Relaxed structures: Zn0.125Cd0.1875Mg0.6875S/Hg0.0625Mg0.9375S on Hg0.3125Mg0.6875S(001)

Each layer is strained to the substrate's lattice, and an alloy is one quasirandom cell.

A superlattice of the two layers (Cd5Hg2Mg39S48Zn2), relaxed in r2SCAN:
96
Lattice="8.102 0 0 0 8.102 0 0 0 33.3307" pbc="T T T"
Mg 4.078 0.005 0.641
Mg 8.068 0.004 0.642
Mg 4.075 4.045 0.684
Mg 8.067 4.045 0.683
S 2.023 0.007 1.945
S 2.025 4.042 1.993
S 6.073 0.014 2.066
S 6.064 4.034 2.114
Mg 6.066 6.095 3.447
Cd 2.039 2.003 3.503
Mg 6.065 2.003 3.502
Cd 2.04 6.097 3.48
S 8.049 2.022 4.936
S 4.122 6.134 4.927
S 8.032 6.077 4.878
S 4.102 1.963 4.985
Mg 4.063 4.073 6.264
Mg 8.093 4.075 6.261
Zn 4.077 8.073 6.27
Mg 8.099 8.076 6.258
S 6.077 4.055 7.63
S 2.028 4.171 7.607
S 2.092 7.987 7.556
S 6.033 8.097 7.585
Cd 2.04 2.011 8.965
Mg 6.064 2.014 8.952
Zn 2.049 6.095 8.976
Mg 6.069 6.087 8.964
S 0.056 6.098 10.276
S 4.008 6.088 10.301
S 4.123 2.019 10.405
S 8.033 2.016 10.381
Mg 4.069 4.078 11.695
Mg 8.089 4.081 11.683
Mg 4.068 8.08 11.724
Mg 8.088 8.082 11.719
S 2.03 4.059 13.007
S 2.026 8.1 13.045
S 6.076 4.078 13.101
S 6.078 8.082 13.136
Cd 2.047 2.042 14.536
Mg 6.063 2.04 14.48
Cd 2.047 6.067 14.548
Mg 6.064 6.069 14.526
S 8.031 2.114 15.924
S 8.04 5.991 15.946
S 4.13 2.032 15.987
S 4.121 6.071 16.009
Mg 4.067 0.007 17.358
Hg 8.079 0.009 17.377
Mg 4.072 4.047 17.383
Mg 8.087 4.046 17.409
S 2.032 4.047 18.749
S 2.103 0.002 18.81
S 6.074 4.049 18.795
S 5.986 0.002 18.861
Mg 2.028 2.039 20.157
Mg 6.069 2.04 20.186
Mg 2.028 6.062 20.151
Mg 6.069 6.061 20.183
S 0.006 2.027 21.539
S 0.006 6.073 21.537
S 4.039 6.069 21.549
S 4.04 2.032 21.551
Mg 0.001 4.051 22.92
Mg 4.044 4.051 22.918
Mg 0 8.101 22.914
Mg 4.045 8.101 22.911
S 2.028 4.05 24.29
S 6.067 4.05 24.285
S 2.024 8.101 24.297
S 6.072 8.101 24.292
Mg 2.038 2.027 25.664
Mg 6.057 2.028 25.664
Mg 2.038 6.072 25.663
Mg 6.057 6.072 25.663
S 8.1 2.105 27
S 8.1 5.994 26.998
S 4.046 2.025 27.066
S 4.046 6.075 27.064
Mg 4.042 4.051 28.449
Mg 4.041 8.1 28.438
Mg 0.002 4.051 28.47
Hg 0.003 8.1 28.456
S 2.025 4.052 29.848
S 6.07 4.052 29.825
S 2.105 8.099 29.926
S 5.99 8.099 29.903
Mg 6.067 2.046 31.224
Mg 6.067 6.054 31.23
Mg 2.028 2.046 31.256
Mg 2.027 6.054 31.263
S 4.063 2.042 32.618
S 8.083 2.037 32.605
S 4.064 6.058 32.63
S 8.082 6.062 32.617
